Relaxed point defects in As2O3 (Fd-3m)

Each is one defect in a periodic cell, named by the atoms that it adds and removes. Nearby atoms may have rearranged, and its site needn't be the most stable one. Unless it was free, the lattice is the bulk crystal's, which may come from another functional.

F in place of one O atom (As32FO47, charge +1), loosely relaxed in HSE06:
80
Lattice="0 10.9238 0 -10.9238 0 0 0 0 10.9238" pbc="T T T"
O -10.891 1.891 0.03
O -3.514 5.496 0.004
O -5.471 7.382 0.01
O -0.103 8.95 0.019
O -8.187 2.696 0.803
O -2.815 8.232 0.764
As -1.199 1.178 1.113
As -4.295 4.309 1.125
As -6.613 6.576 1.15
As -1.681 7.053 1.447
As -7.05 1.549 1.602
As -9.315 3.863 1.583
As -4 9.341 1.568
As -10.314 9.365 1.569
O -5.435 5.449 1.921
O -0.119 10.911 1.976
O -0.793 8.382 2.544
O -8.206 0.794 2.745
O -10.114 2.732 2.732
O -6.253 2.704 2.724
O -8.164 4.643 2.718
O -2.681 6.332 2.707
O -4.69 8.176 2.732
O -2.826 10.154 2.682
O -10.892 5.501 3.518
O -5.482 10.902 3.534
As -9.33 1.599 3.89
As -7.018 3.864 3.866
As -3.87 7.051 3.858
As -1.698 9.479 3.871
As -4.329 1.138 4.282
As -1.107 4.34 4.297
As -9.733 6.62 4.315
As -6.625 9.767 4.343
O -2.691 8.209 4.585
O -8.173 2.737 4.658
O -1.901 5.493 5.43
O -10.9 7.415 5.427
O -3.512 10.899 5.409
O -7.374 0.002 5.489
O -5.438 1.92 5.451
O -10.897 3.564 5.451
O -8.967 5.479 5.456
O -5.443 8.992 5.464
O -2.696 2.747 6.254
O -8.171 8.21 6.285
As -6.577 1.154 6.614
As -9.754 4.338 6.603
As -1.119 6.635 6.582
As -4.294 9.781 6.599
As -1.552 1.605 7.023
As -3.851 3.894 7.021
As -7.027 7.056 7.057
As -9.317 9.352 7.064
O -5.415 0.013 7.379
O -10.908 5.487 7.366
O -2.69 0.817 8.176
O -4.624 2.744 8.166
O -0.769 2.733 8.195
O -2.705 4.668 8.17
O -8.18 6.269 8.191
O -10.11 8.204 8.202
O -6.254 8.197 8.214
O -8.181 10.125 8.227
O -5.448 5.465 8.994
O -10.883 10.902 9.041
As -3.854 1.599 9.312
As -1.564 3.903 9.316
As -9.33 7.04 9.333
As -7.042 9.323 9.37
As -9.797 1.204 9.734
As -6.588 4.306 9.763
As -4.326 6.627 9.77
As -1.185 9.807 9.75
O -2.698 2.742 10.098
O -8.198 8.182 10.13
O -1.954 0.016 10.905
F -8.984 0.064 10.87
O -5.427 3.534 10.9
O -7.373 5.434 10.919

F in place of one O atom (As32FO47, atomic moments summing to 0.6 μB), loosely relaxed in HSE06:
80
Lattice="0 10.9238 0 -10.9238 0 0 0 0 10.9238" pbc="T T T"
F -7.974 0.015 0.013
O -0.021 1.906 0.011
O -5.468 3.547 0.019
O -7.399 5.463 0
O -8.17 2.722 0.817
O -2.742 8.211 0.79
As -9.809 9.873 1.028
As -1.21 1.158 1.142
As -6.624 6.626 1.13
As -4.327 4.34 1.157
As -6.982 1.602 1.601
As -9.319 3.87 1.58
As -1.609 7.051 1.573
As -3.893 9.357 1.567
O -0.023 0.024 1.888
O -5.472 5.494 1.919
O -8.174 0.82 2.718
O -10.112 2.728 2.723
O -8.209 4.672 2.74
O -2.759 6.282 2.715
O -4.672 8.214 2.71
O -0.823 8.197 2.714
O -2.735 10.129 2.709
O -6.27 2.786 2.788
O -5.467 0.025 3.54
O -0.034 5.466 3.528
As -9.323 1.584 3.864
As -7.073 3.91 3.911
As -3.906 7.063 3.859
As -1.6 9.341 3.863
As -4.329 1.171 4.329
As -1.177 4.322 4.309
As -9.811 6.61 4.306
As -6.617 9.793 4.297
O -2.754 8.204 4.636
O -8.214 2.741 4.671
O -0.034 7.393 5.447
O -5.467 9.004 5.431
O -3.545 0.007 5.457
O -5.474 1.925 5.488
O -0.039 3.543 5.458
O -9.04 5.466 5.457
O -1.959 5.47 5.45
O -7.392 10.922 5.461
O -8.206 8.187 6.247
O -2.762 2.733 6.273
As -6.62 1.13 6.623
As -9.817 4.322 6.602
As -1.177 6.616 6.594
As -4.322 9.765 6.586
As -1.605 1.596 7.04
As -7.075 7.014 7.011
As -9.319 9.346 7.047
As -3.914 3.872 7.054
O -0.039 5.469 7.378
O -5.465 10.903 7.378
O -6.273 8.139 8.138
O -2.735 0.808 8.199
O -4.673 2.721 8.206
O -0.825 2.741 8.186
O -2.762 4.654 8.193
O -8.215 6.256 8.18
O -10.115 8.202 8.183
O -8.175 10.11 8.202
O -5.48 5.438 8.998
O -0.032 10.907 9.003
As -3.888 1.58 9.347
As -1.605 3.887 9.329
As -9.33 7.062 9.331
As -6.986 9.321 9.317
As -6.624 4.301 9.793
As -4.337 6.599 9.755
As -1.224 9.78 9.754
As -9.805 1.046 9.862
O -2.734 2.728 10.119
O -8.184 8.211 10.101
O -1.968 0.009 10.912
O -3.551 5.471 10.916
O -5.477 7.386 10.899
O -0.036 9.023 10.882

F in place of one O atom (As32FO47, charge -1), relaxed in HSE06:
80
Lattice="0 10.9238 0 -10.9238 0 0 0 0 10.9238" pbc="T T T"
F -7.494 0.01 0.032
O -0.1 1.918 0.021
O -5.473 3.55 0.009
O -7.406 5.461 0.002
O -8.134 2.68 0.8
O -2.776 8.197 0.802
As -9.824 10.027 0.882
As -6.632 6.62 1.137
As -1.265 1.166 1.151
As -4.335 4.337 1.153
As -9.29 3.826 1.546
As -6.919 1.564 1.568
As -1.612 7.064 1.566
As -3.916 9.351 1.574
O -0.103 0.034 1.901
O -5.475 5.49 1.92
O -8.136 0.799 2.684
O -10.086 2.711 2.708
O -8.207 4.656 2.72
O -2.757 6.276 2.716
O -4.686 8.2 2.727
O -0.836 8.187 2.723
O -2.767 10.117 2.723
O -6.25 2.798 2.805
O -5.475 0.014 3.544
O -0.03 5.466 3.525
As -9.297 1.546 3.824
As -1.6 9.347 3.849
As -7.074 3.901 3.907
As -3.895 7.058 3.867
As -4.344 1.168 4.325
As -1.174 4.325 4.304
As -9.807 6.608 4.304
As -6.624 9.785 4.303
O -2.75 8.205 4.642
O -8.213 2.717 4.658
O -1.954 5.475 5.445
O -0.029 7.394 5.444
O -5.468 9.005 5.438
O -3.551 0.012 5.457
O -5.483 1.926 5.486
O -0.042 3.543 5.455
O -9.046 5.463 5.458
O -7.399 10.919 5.464
O -2.767 2.74 6.262
O -8.204 8.205 6.263
As -6.63 1.134 6.621
As -9.822 4.318 6.604
As -1.174 6.623 6.59
As -4.327 9.775 6.589
As -1.613 1.596 7.047
As -3.913 3.883 7.043
As -7.079 7.016 7.02
As -9.294 9.377 7.085
O -0.042 5.471 7.374
O -5.471 10.912 7.378
O -6.256 8.122 8.129
O -2.771 0.825 8.181
O -4.692 2.739 8.189
O -0.841 2.757 8.169
O -2.767 4.665 8.187
O -8.218 6.267 8.202
O -10.095 8.215 8.196
O -8.141 10.122 8.238
O -5.486 5.443 8.999
O -0.109 10.9 8.997
As -3.912 1.591 9.338
As -1.613 3.879 9.328
As -6.929 9.345 9.349
As -9.313 7.099 9.364
As -1.277 9.773 9.75
As -6.632 4.304 9.788
As -4.345 6.602 9.759
As -9.824 0.898 10.015
O -2.77 2.746 10.103
O -8.153 8.241 10.115
O -2.039 0.011 10.913
O -3.557 5.471 10.916
O -5.484 7.383 10.907
O -0.112 9.016 10.875
